Relaxed structures from a DFT study of these cases:
- N on Si's site with added H near the interface of SiO2 on Si(001)
- N on Si's site near the interface of SiO2 on Si(001)

They can include metastable forms and reference structures, such as a clean host or a free molecule. Learned potentials proposed many of the starting structures, and made any amorphous part.

A periodic cell (H7NO86Si165, charge -2), relaxed in r2SCAN:
259
Lattice="12.1738 0 0 0 12.1738 0 -0.3008 0.1299 29.8115" pbc="T T T"
O 5.982 6.068 0.094
Si 9.369 11.247 0.109
O 3.821 1.39 0.194
Si 2.47 8.948 0.407
Si 2.272 0.922 0.538
O 10.435 10.095 0.476
Si 4.494 5.553 0.642
Si 11.737 7.675 0.634
Si 7.126 10.562 0.629
Si 5.297 1.922 0.696
Si 11.921 3.91 0.728
Si 7.468 6.616 0.676
Si 9.572 3.289 0.892
O 9.885 0.32 0.983
Si 2.332 10.98 1.679
Si 3.529 7.34 1.827
Si 6.123 0.079 1.918
Si 1.131 2.435 1.942
Si 7.213 8.586 1.934
Si 10.92 9.43 1.923
Si 8.426 4.968 2.035
Si 12.115 5.867 1.983
Si 4.833 3.736 2.069
Si 9.674 1.395 2.209
Si 4.183 11.559 3.144
Si 5.336 8.008 3.247
Si 0.526 10.411 3.165
Si 2.931 3.141 3.315
Si 1.776 6.639 3.264
Si 9.053 9.089 3.33
Si 7.818 0.688 3.423
Si 11.596 1.777 3.438
Si 6.656 4.285 3.41
Si 10.261 5.552 3.389
Si 3.559 1.22 4.558
Si 6.004 6.177 4.648
Si 1.137 8.546 4.551
Si 4.759 9.806 4.632
Si 10.894 3.67 4.688
Si 2.376 4.915 4.729
Si 8.448 10.96 4.662
Si -0.041 12.106 4.717
Si 7.223 2.48 4.781
Si 9.665 7.341 4.763
Si 1.79 0.607 6.007
Si 5.351 1.835 6.012
Si 4.214 5.526 6.05
Si 11.533 7.969 6.029
Si 2.942 9.153 5.983
Si 6.602 10.374 6.012
Si 10.264 11.555 6.039
Si 9.085 3.062 6.073
Si 0.53 4.304 6.053
Si 7.814 6.734 6.064
Si 6.001 0.033 7.381
Si 9.677 1.218 7.403
Si 1.151 2.443 7.363
Si 4.791 3.664 7.383
Si 8.455 4.892 7.404
Si -0.061 6.133 7.404
Si 3.577 7.348 7.394
Si 7.209 8.564 7.407
Si 10.883 9.764 7.417
Si 2.367 10.974 7.378
Si 11.502 1.849 8.743
Si 2.962 3.063 8.734
Si 6.631 4.254 8.743
Si 0.536 10.409 8.748
Si 4.186 11.584 8.741
Si 7.834 0.637 8.757
Si 10.276 5.523 8.76
Si 1.763 6.721 8.766
Si 5.406 7.933 8.777
Si 9.043 9.152 8.77
Si -0.066 0.057 10.135
Si 3.56 1.238 10.11
Si 7.251 2.464 10.142
Si 10.913 3.684 10.105
Si 2.385 4.868 10.109
Si 6.035 6.068 10.115
Si 9.632 7.32 10.133
Si 1.121 8.574 10.077
Si 4.795 9.781 10.104
Si 8.441 10.991 10.128
Si 11.468 7.953 11.434
Si 2.958 9.157 11.41
Si 1.749 0.652 11.526
Si 5.397 1.838 11.46
Si 9.092 3.127 11.491
Si 0.565 4.288 11.474
Si 4.218 5.465 11.469
Si 7.83 6.678 11.525
Si 6.605 10.371 11.48
Si 10.267 11.632 11.481
Si 0.251 6.238 12.743
Si 3.297 7.233 12.709
Si 9.702 1.315 12.842
Si 7.067 8.492 12.823
Si 10.808 9.758 12.781
Si 2.28 10.914 12.798
Si 5.982 12.204 12.838
Si 1.205 2.508 12.913
Si 4.857 3.649 12.858
Si 8.604 4.928 12.96
N 1.804 6.663 13.132
Si 5.16 7.885 14.148
Si 8.932 9.162 14.108
Si 4.121 11.49 14.133
Si 7.83 0.742 14.156
Si 10.593 5.663 14.22
Si 0.467 10.237 14.173
Si 11.521 1.914 14.253
Si 3.103 2.992 14.314
Si 6.661 4.243 14.272
H 2.325 5.941 15.143
Si 8.345 11.043 15.415
Si -0.116 12.117 15.427
Si 5.985 6.157 15.486
Si 9.783 7.48 15.501
Si 3.581 1.05 15.612
Si 10.989 3.775 15.632
Si 0.94 8.407 15.581
Si 4.689 9.708 15.565
Si 7.185 2.396 15.748
Si 2.692 4.703 15.873
Si 7.966 6.617 16.619
Si 6.399 10.884 16.739
Si 10.22 11.48 16.742
Si 2.688 9.314 16.809
Si 1.762 12.236 16.824
Si 8.94 3.591 16.865
Si 5.538 1.026 16.97
Si 0.718 4.294 17.019
Si 11.274 8.642 16.98
O 8.32 5.09 17.122
Si 4.496 5.486 17.173
O 2.371 10.828 17.395
O 10.593 10.059 17.475
O 0.418 5.77 17.642
H 9.921 0.32 17.793
O 7.779 7.594 17.925
H 5.172 4.424 17.976
O 1.238 0.76 18.211
O 3.028 8.368 18.151
O 6.884 10.162 18.157
O 0.946 3.345 18.342
O 9.28 3.143 18.417
O 11.362 7.892 18.451
Si 4.143 7.309 18.665
Si 11.731 6.388 18.848
Si 7.004 8.685 18.809
O 5.499 8.14 19.04
Si 1.563 2.061 19.086
O 10.386 5.518 19.051
Si 4.608 1.34 19.171
O 3.181 2.163 19.252
Si 9.701 4.171 19.598
O 4.361 12.022 19.821
O 5.608 2.148 20.179
O 0.451 6.351 20.186
O 3.703 6.731 20.161
O 7.828 8.826 20.201
O 0.8 1.911 20.517
O 10.78 3.417 20.514
O 8.416 4.619 20.456
H 2.15 10.996 20.567
O 6.073 5.73 20.8
Si 3.475 11.387 21.037
O 7.989 1.482 21.073
H 2.414 7.976 21.127
O 8.702 11.156 21.137
O 10.577 0.874 21.16
Si 11.539 2.189 21.2
Si 4.704 6.363 21.391
Si 6.535 2.039 21.492
Si 7.27 4.923 21.52
Si 8.12 9.698 21.521
Si 9.092 0.452 21.649
Si 0.558 6.934 21.672
O 4.213 10.1 21.691
O 1.75 8.014 21.825
O 6.71 3.522 22.122
O 11.339 7.642 22.075
O 3.335 0.341 22.203
O 5.072 7.693 22.228
O 4.013 5.242 22.333
O 6.733 9.814 22.338
O 9.207 9.036 22.503
O 5.853 1.077 22.622
O 0.775 5.654 22.647
Si 5.241 9.256 22.591
O 11.769 2.64 22.744
O 7.773 5.836 22.768
Si 4.329 1.13 23.192
O 3.888 2.68 23.176
O 9.975 4.58 23.215
Si 10.394 8.238 23.218
O 9.004 0.549 23.27
Si 3.879 4.228 23.582
Si 10.998 3.511 23.863
Si 8.952 5.656 23.859
O 9.729 7.048 24.108
Si 1.076 5.296 24.18
O 11.282 9.155 24.227
O 4.981 9.431 24.195
O 2.461 4.499 24.302
O 11.282 0.238 24.462
Si 9.832 0.941 24.589
O 4.243 0.446 24.671
O 5.044 4.501 24.685
O 10.086 2.527 24.766
O -0.089 4.316 24.753
O 1.135 6.662 25.029
O 1.688 11.994 24.954
O 4.803 7.047 25.132
O 8.386 5.116 25.266
Si 5.432 8.503 25.445
O 7.06 8.485 25.601
Si 0.212 12.161 25.601
Si 3.083 12.273 25.745
Si 11.176 9.38 25.835
O 9.052 0.442 25.891
Si 4.944 5.614 25.857
O 9.584 9.428 26.101
O -0.247 10.754 26.3
Si 1.117 7.373 26.476
O 2.261 8.518 26.495
O 0.312 1.321 26.558
O 11.864 8.137 26.635
Si 8.067 9.259 26.618
O 2.908 1.392 26.716
Si 7.748 5.072 26.742
O 3.305 11.001 26.714
O 3.673 5.254 26.767
O 6.277 5.74 26.751
O 7.446 10.746 26.808
O 4.818 8.972 26.874
O 7.458 3.546 27.174
Si 3.323 9.477 27.25
Si 8.272 12.087 27.181
Si 1.56 1.925 27.452
O 1.754 3.546 27.61
O 1.381 6.205 27.589
O 7.27 1.03 27.758
Si 2.476 5.005 27.814
O 8.731 5.872 27.756
O 8.165 8.464 28.018
O 9.323 11.711 28.348
Si 7.288 2.515 28.401
Si 8.739 7.148 28.795
O 3.02 9.383 28.837
O 1.278 1.201 28.874
H -0.16 4.281 29.128
O 5.893 2.614 29.233
H 6.048 10.475 29.191
O 8.567 2.802 29.337
O 3.161 5.155 29.274
O 10.273 7.423 29.314
O 0.675 8.454 29.804

A periodic cell (H7NO86Si165), relaxed in r2SCAN:
259
Lattice="12.1738 0 0 0 12.1738 0 -0.3008 0.1299 29.8115" pbc="T T T"
O 0.985 8.314 0.008
O 5.992 6.056 0.11
Si 9.375 11.24 0.103
O 3.836 1.37 0.225
Si 2.481 8.939 0.407
Si 2.283 0.911 0.547
O 10.434 10.084 0.486
Si 4.501 5.54 0.642
Si 11.743 7.666 0.637
Si 7.132 10.55 0.633
Si 5.314 1.903 0.712
Si 11.926 3.894 0.748
Si 7.479 6.603 0.68
Si 9.577 3.272 0.903
O 9.882 0.301 1.003
Si 2.343 10.965 1.693
Si 3.535 7.326 1.833
Si 6.133 0.058 1.939
Si 7.22 8.574 1.943
Si 10.921 9.419 1.928
Si 1.133 2.413 1.962
Si 8.426 4.948 2.048
Si 12.114 5.857 1.994
Si 4.837 3.721 2.078
Si 9.675 1.377 2.223
Si 0.531 10.394 3.174
Si 4.196 11.534 3.166
Si 2.938 3.117 3.329
Si 1.781 6.621 3.27
Si 5.343 7.989 3.256
Si 9.056 9.075 3.344
Si 7.824 0.665 3.45
Si 6.656 4.262 3.429
Si 10.26 5.535 3.401
Si 11.596 1.755 3.458
Si 3.562 1.194 4.578
Si 1.139 8.526 4.558
Si 10.888 3.652 4.703
Si 2.376 4.894 4.736
Si 6.006 6.157 4.663
Si 4.774 9.777 4.658
Si 8.455 10.939 4.691
Si -0.037 12.081 4.735
Si 7.216 2.453 4.81
Si 9.662 7.322 4.777
Si 1.792 0.577 6.029
Si 5.345 1.79 6.048
Si 11.533 7.946 6.037
Si 2.944 9.126 5.993
Si 9.079 3.048 6.097
Si 0.528 4.28 6.061
Si 4.213 5.499 6.057
Si 7.812 6.716 6.087
Si 6.62 10.338 6.051
Si 10.274 11.531 6.068
Si 9.677 1.202 7.421
Si 1.145 2.419 7.374
Si 4.79 3.64 7.395
Si 8.447 4.881 7.434
Si -0.065 6.11 7.411
Si 3.579 7.321 7.402
Si 10.885 9.727 7.441
Si 2.365 10.935 7.4
Si 5.985 12.149 7.43
Si 7.233 8.53 7.464
Si 2.963 3.025 8.736
Si 7.833 0.608 8.766
Si 11.502 1.833 8.767
Si 6.617 4.237 8.769
Si 10.281 5.507 8.782
Si 1.762 6.691 8.771
Si 5.396 7.909 8.801
Si 9.084 9.103 8.84
Si 0.533 10.369 8.771
Si 4.162 11.503 8.805
Si 3.553 1.202 10.112
Si 7.25 2.437 10.143
Si 10.909 3.677 10.128
Si 2.39 4.839 10.105
Si 6.027 6.063 10.139
Si 1.12 8.526 10.105
Si 8.425 10.963 10.138
Si -0.085 12.192 10.135
Si 9.704 7.265 10.234
Si 4.74 9.68 10.207
Si 5.394 1.81 11.449
Si 1.735 0.6 11.503
Si 9.084 3.102 11.5
Si 0.591 4.24 11.488
Si 4.204 5.437 11.487
Si 6.585 10.355 11.495
Si 10.25 11.596 11.487
Si 7.829 6.663 11.55
Si 11.588 7.865 11.577
Si 2.88 9.011 11.559
Si 9.684 1.287 12.849
Si 4.855 3.618 12.838
Si 7.077 8.496 12.832
Si 10.784 9.722 12.803
Si 2.277 10.902 12.821
Si 5.961 12.194 12.841
Si 1.194 2.438 12.9
Si 0.328 6.068 12.94
Si 3.315 7.075 12.924
Si 8.562 4.899 12.964
N 1.957 6.206 13.762
Si 7.798 0.749 14.15
Si 8.914 9.164 14.149
Si 0.401 10.368 14.148
Si 10.536 5.603 14.25
Si 5.194 7.91 14.188
Si 4.085 11.563 14.155
Si 11.488 1.921 14.256
Si 3.053 3.073 14.258
Si 6.624 4.239 14.287
Si 2.358 5.154 15.196
H 0.909 7.449 15.32
Si 8.303 11.065 15.42
Si 5.955 6.159 15.509
Si 9.733 7.443 15.516
Si 11.99 12.167 15.497
Si 3.553 1.167 15.615
Si 4.674 9.77 15.572
Si 7.137 2.386 15.749
Si 10.911 3.745 15.673
Si 0.83 8.818 15.852
Si 7.924 6.59 16.667
Si 1.736 0.213 16.814
Si 0.681 4.528 16.802
Si 4.08 5.745 16.831
Si 6.376 10.918 16.763
Si 10.125 11.528 16.792
Si 8.863 3.553 16.897
Si 2.763 9.487 16.945
Si 5.502 1.055 16.986
O 8.242 5.055 17.146
Si 11.052 8.653 17.114
O 2.365 10.999 17.43
H 4.205 4.406 17.483
O 10.414 10.088 17.54
O 0.36 5.944 17.553
H 9.831 0.375 17.832
O 7.844 7.636 17.92
O 1.288 3.577 18.004
O 1.188 0.979 18.142
O 6.845 10.167 18.162
O 3.03 8.571 18.293
O 9.196 3.103 18.441
Si 4.078 7.364 18.635
O 11.214 7.913 18.56
Si 11.663 6.392 18.843
Si 7.003 8.687 18.807
O 10.361 5.455 18.912
O 5.518 8.06 18.925
Si 1.615 2.298 18.955
Si 4.606 1.378 19.193
O 3.216 2.253 19.227
Si 9.619 4.188 19.578
O 4.313 12.062 19.805
O 3.689 6.72 20.101
O 5.646 2.152 20.169
O 0.386 6.298 20.166
O 7.802 8.844 20.199
O 0.761 2.238 20.335
O 8.354 4.732 20.388
O 10.667 3.493 20.55
H 2.121 11.046 20.596
O 6.035 5.747 20.795
H 2.363 7.991 21.032
O 10.63 0.927 21.085
O 8.025 1.494 21.06
Si 11.532 2.29 21.145
O 8.751 11.169 21.1
Si 3.453 11.433 21.053
Si 4.671 6.39 21.373
Si 6.571 2.045 21.492
Si 7.245 4.962 21.515
Si 8.125 9.732 21.515
Si 9.153 0.47 21.611
Si 0.523 6.933 21.645
O 1.687 8.049 21.715
O 4.207 10.148 21.685
O 6.741 3.536 22.1
O 11.301 7.627 22.051
O 3.34 0.395 22.205
O 5.04 7.745 22.165
O 3.975 5.285 22.324
O 6.726 9.864 22.308
O 9.195 9.048 22.495
O 5.875 1.09 22.613
O 0.799 5.681 22.631
Si 5.238 9.296 22.578
O 11.792 2.688 22.693
O 7.759 5.859 22.763
O 9.076 0.546 23.23
Si 4.353 1.163 23.198
O 3.927 2.714 23.152
O 9.959 4.589 23.197
Si 10.379 8.24 23.212
Si 3.878 4.258 23.573
Si 11.003 3.531 23.834
Si 8.939 5.661 23.856
O 9.714 7.054 24.104
Si 1.084 5.314 24.17
O 11.284 9.149 24.21
O 4.997 9.445 24.183
O 2.457 4.495 24.291
O 11.329 0.249 24.447
Si 9.875 0.938 24.57
O 4.265 0.475 24.672
O 10.113 2.527 24.733
O -0.095 4.345 24.727
O 5.05 4.536 24.662
O 1.162 6.676 25.02
O 1.722 11.998 24.957
O 4.806 7.068 25.122
O 8.377 5.11 25.259
Si 5.444 8.518 25.441
O 7.071 8.495 25.598
Si 0.243 12.16 25.598
Si 3.111 0.113 25.753
Si 4.949 5.635 25.849
Si 11.188 9.378 25.822
O 9.086 0.433 25.867
O 9.598 9.424 26.097
O -0.231 10.75 26.282
Si 1.133 7.381 26.471
O 2.273 8.531 26.5
O 0.334 1.313 26.567
O 11.876 8.136 26.624
Si 8.082 9.263 26.616
O 2.931 1.402 26.728
Si 7.747 5.08 26.74
O 6.281 5.758 26.745
O 3.332 11.014 26.724
O 3.681 5.258 26.758
O 7.468 10.753 26.806
O 4.832 8.982 26.873
O 7.452 3.563 27.194
Si 8.302 12.093 27.165
Si 3.337 9.487 27.252
Si 1.576 1.927 27.458
O 1.761 3.55 27.615
O 1.395 6.212 27.585
O 7.301 1.04 27.738
O 8.737 5.88 27.749
Si 2.486 5.009 27.807
O 8.176 8.471 28.023
O 9.34 11.718 28.349
Si 7.302 2.511 28.403
Si 8.748 7.15 28.789
O 3.031 9.384 28.843
O 1.296 1.207 28.886
H -0.145 4.259 29.15
H 6.035 10.462 29.207
O 5.914 2.585 29.253
O 8.581 2.794 29.346
O 3.174 5.154 29.271
O 10.279 7.415 29.322

A periodic cell (H7NO86Si165), relaxed in r2SCAN:
259
Lattice="12.1738 0 0 0 12.1738 0 -0.3008 0.1299 29.8115" pbc="T T T"
O 0.962 8.341 0.008
O 5.973 6.088 0.107
Si 9.359 11.269 0.111
O 3.808 1.41 0.216
Si 2.459 8.963 0.405
Si 2.258 0.941 0.542
O 10.415 10.106 0.48
Si 4.485 5.567 0.64
Si 11.722 7.693 0.636
Si 7.115 10.584 0.631
Si 5.289 1.941 0.697
Si 11.904 3.928 0.733
Si 7.463 6.63 0.677
Si 9.557 3.3 0.897
O 9.879 0.322 1.015
Si 2.323 10.998 1.682
Si 3.518 7.356 1.825
Si 6.113 0.099 1.925
Si 7.208 8.607 1.935
Si 10.905 9.45 1.926
Si 1.111 2.454 1.952
Si 8.412 4.98 2.043
Si 12.097 5.885 1.989
Si 4.824 3.755 2.074
Si 9.659 1.411 2.222
Si 4.173 11.581 3.148
Si 5.328 8.027 3.242
Si 0.512 10.438 3.165
Si 2.917 3.163 3.314
Si 1.763 6.661 3.261
Si 9.039 9.117 3.341
Si 7.801 0.709 3.439
Si 6.642 4.301 3.419
Si 10.244 5.574 3.395
Si 11.575 1.807 3.456
Si 1.123 8.57 4.545
Si 3.544 1.245 4.56
Si 5.994 6.199 4.648
Si 4.753 9.824 4.629
Si 10.866 3.701 4.709
Si 2.361 4.939 4.724
Si 8.439 10.988 4.683
Si 12.122 12.133 4.724
Si 7.203 2.499 4.799
Si 9.648 7.364 4.769
Si 1.777 0.639 6.013
Si 5.327 1.853 6.026
Si 4.2 5.551 6.04
Si 11.52 7.996 6.023
Si 2.93 9.179 5.973
Si 6.59 10.385 6.021
Si 9.051 3.1 6.104
Si 0.517 4.33 6.052
Si 7.799 6.754 6.074
Si 10.258 11.598 6.059
Si 5.979 0.039 7.385
Si 9.675 1.269 7.43
Si 1.143 2.48 7.373
Si 4.778 3.701 7.383
Si 8.412 4.929 7.449
Si 12.095 6.158 7.397
Si 3.564 7.375 7.38
Si 7.194 8.573 7.424
Si 10.87 9.787 7.413
Si 2.359 10.998 7.37
Si 7.813 0.661 8.74
Si 2.964 3.097 8.734
Si 1.75 6.749 8.747
Si 0.522 10.447 8.733
Si 11.509 1.919 8.78
Si 6.57 4.301 8.797
Si 10.272 5.545 8.77
Si 5.376 7.945 8.788
Si 9.038 9.17 8.773
Si 4.163 11.59 8.755
Si 1.104 8.598 10.049
Si -0.07 0.092 10.122
Si 3.58 1.275 10.092
Si 7.238 2.48 10.125
Si 2.38 4.914 10.104
Si 9.616 7.327 10.138
Si 4.769 9.774 10.125
Si 8.416 11.013 10.102
Si 10.938 3.763 10.177
Si 5.931 6.113 10.202
Si 11.466 8.002 11.421
Si 2.899 9.172 11.429
Si 10.24 11.67 11.437
Si 1.755 0.729 11.473
Si 5.407 1.861 11.463
Si 9.078 3.123 11.472
Si 7.802 6.686 11.52
Si 6.592 10.393 11.47
Si 0.64 4.381 11.561
Si 4.084 5.499 11.613
Si 10.776 9.81 12.74
Si 2.327 11.016 12.734
Si 9.691 1.319 12.83
Si 0.121 6.327 12.837
Si 7.081 8.515 12.797
Si 6.011 12.223 12.839
Si 1.246 2.529 12.933
Si 4.816 3.619 12.904
Si 8.517 4.892 12.914
Si 3.273 7.372 12.899
N 1.573 7.091 13.843
Si 0.481 10.373 14.018
Si 8.93 9.182 14.092
Si 4.163 11.488 14.116
Si 7.858 0.727 14.183
Si 11.523 1.935 14.198
Si 10.479 5.558 14.164
Si 5.238 7.883 14.195
Si 6.638 4.219 14.289
Si 3.108 2.922 14.389
H 1.895 6.259 14.494
Si 1.14 8.421 15.174
Si 9.688 7.382 15.378
Si -0.076 12.189 15.414
Si 5.963 6.109 15.527
Si 4.824 9.745 15.543
Si 8.4 11.031 15.458
Si 10.99 3.752 15.623
Si 3.62 0.965 15.659
Si 2.638 4.759 15.707
Si 7.19 2.377 15.764
Si 7.944 6.585 16.648
Si 2.857 9.143 16.641
Si 11.377 8.321 16.664
Si 10.367 11.331 16.696
Si 6.473 10.905 16.799
Si 1.794 12.099 16.819
Si 8.944 3.567 16.873
Si 0.8 4.152 16.94
Si 5.57 1.015 17.013
O 10.985 9.852 17.039
O 8.328 5.069 17.13
Si 4.418 5.359 17.125
O 2.122 10.521 17.123
O 0.612 5.526 17.786
H 5.129 4.274 17.871
O 7.863 7.615 17.914
O 3.056 8.203 17.978
H 10.134 12.069 17.966
O 0.907 2.979 18.078
O 11.558 7.721 18.164
O 6.903 10.14 18.199
O 1.424 0.452 18.32
O 9.307 3.12 18.409
Si 4.168 7.182 18.616
Si 11.835 6.283 18.825
Si 7.016 8.645 18.82
O 5.513 8.06 18.909
Si 1.585 1.887 19.042
O 10.44 5.493 19.001
Si 4.61 1.319 19.203
O 3.184 2.14 19.225
Si 9.736 4.161 19.587
O 4.34 11.988 19.802
O 3.73 6.709 20.134
O 5.6 2.126 20.204
O 0.461 6.43 20.198
O 7.796 8.774 20.23
O 8.452 4.635 20.427
O 0.79 1.851 20.455
O 10.825 3.406 20.48
H 2.136 10.995 20.594
O 6.101 5.726 20.779
O 10.568 0.856 21.126
O 7.985 1.445 21.061
O 8.709 11.118 21.11
Si 3.468 11.374 21.053
Si 11.548 2.155 21.175
H 2.441 8.008 21.172
Si 4.728 6.348 21.38
Si 6.55 2.027 21.509
Si 7.304 4.925 21.504
Si 8.106 9.679 21.538
Si 9.093 0.417 21.637
Si 0.564 6.978 21.701
O 4.201 10.076 21.682
O 1.773 8.036 21.865
O 6.753 3.52 22.098
O 11.347 7.698 22.076
O 3.363 0.345 22.198
O 5.085 7.688 22.201
O 4.035 5.227 22.313
O 6.715 9.831 22.335
O 9.182 9.019 22.528
O 0.758 5.678 22.647
Si 5.234 9.248 22.595
O 5.869 1.087 22.651
O 11.783 2.617 22.71
O 7.803 5.838 22.749
Si 4.338 1.135 23.209
O 3.889 2.681 23.174
O 9.988 4.566 23.191
Si 10.393 8.247 23.239
O 9.013 0.505 23.255
Si 3.884 4.231 23.578
Si 11.008 3.488 23.835
Si 8.973 5.644 23.852
O 9.759 7.029 24.109
Si 1.069 5.299 24.177
O 11.269 9.17 24.248
O 4.969 9.421 24.193
O 2.467 4.523 24.283
O 11.281 0.222 24.468
Si 9.829 0.92 24.578
O 4.237 0.449 24.681
O 10.083 2.508 24.724
O -0.079 4.287 24.728
O 5.048 4.502 24.68
O 1.11 6.656 25.039
O 1.683 11.995 24.965
O 4.798 7.045 25.13
O 8.394 5.108 25.255
Si 5.424 8.5 25.451
O 7.052 8.496 25.607
Si 0.208 12.16 25.613
Si 3.076 12.277 25.757
O 9.037 0.446 25.883
Si 4.944 5.613 25.856
Si 11.167 9.388 25.858
O 9.575 9.433 26.121
O -0.253 10.759 26.325
Si 1.106 7.376 26.482
O 2.25 8.523 26.494
O 0.304 1.327 26.564
Si 8.054 9.27 26.628
O 2.901 1.396 26.728
Si 7.754 5.079 26.732
O 6.282 5.745 26.742
O 11.854 8.14 26.652
O 3.304 11.006 26.724
O 3.676 5.247 26.77
O 7.436 10.756 26.824
O 4.807 8.969 26.879
O 7.464 3.557 27.179
Si 3.312 9.479 27.249
Si 8.262 12.102 27.18
Si 1.55 1.934 27.454
O 1.745 3.555 27.616
O 1.384 6.214 27.597
O 8.732 5.886 27.749
O 7.258 1.043 27.76
Si 2.475 5.01 27.813
O 8.145 8.476 28.032
Si 7.278 2.526 28.401
O 9.315 11.744 28.356
Si 8.731 7.157 28.789
O 3.008 9.388 28.839
O 1.264 1.22 28.884
H -0.168 4.301 29.137
O 5.884 2.63 29.237
H 6.023 10.497 29.203
O 3.158 5.161 29.278
O 10.26 7.436 29.323
O 8.551 2.807 29.352
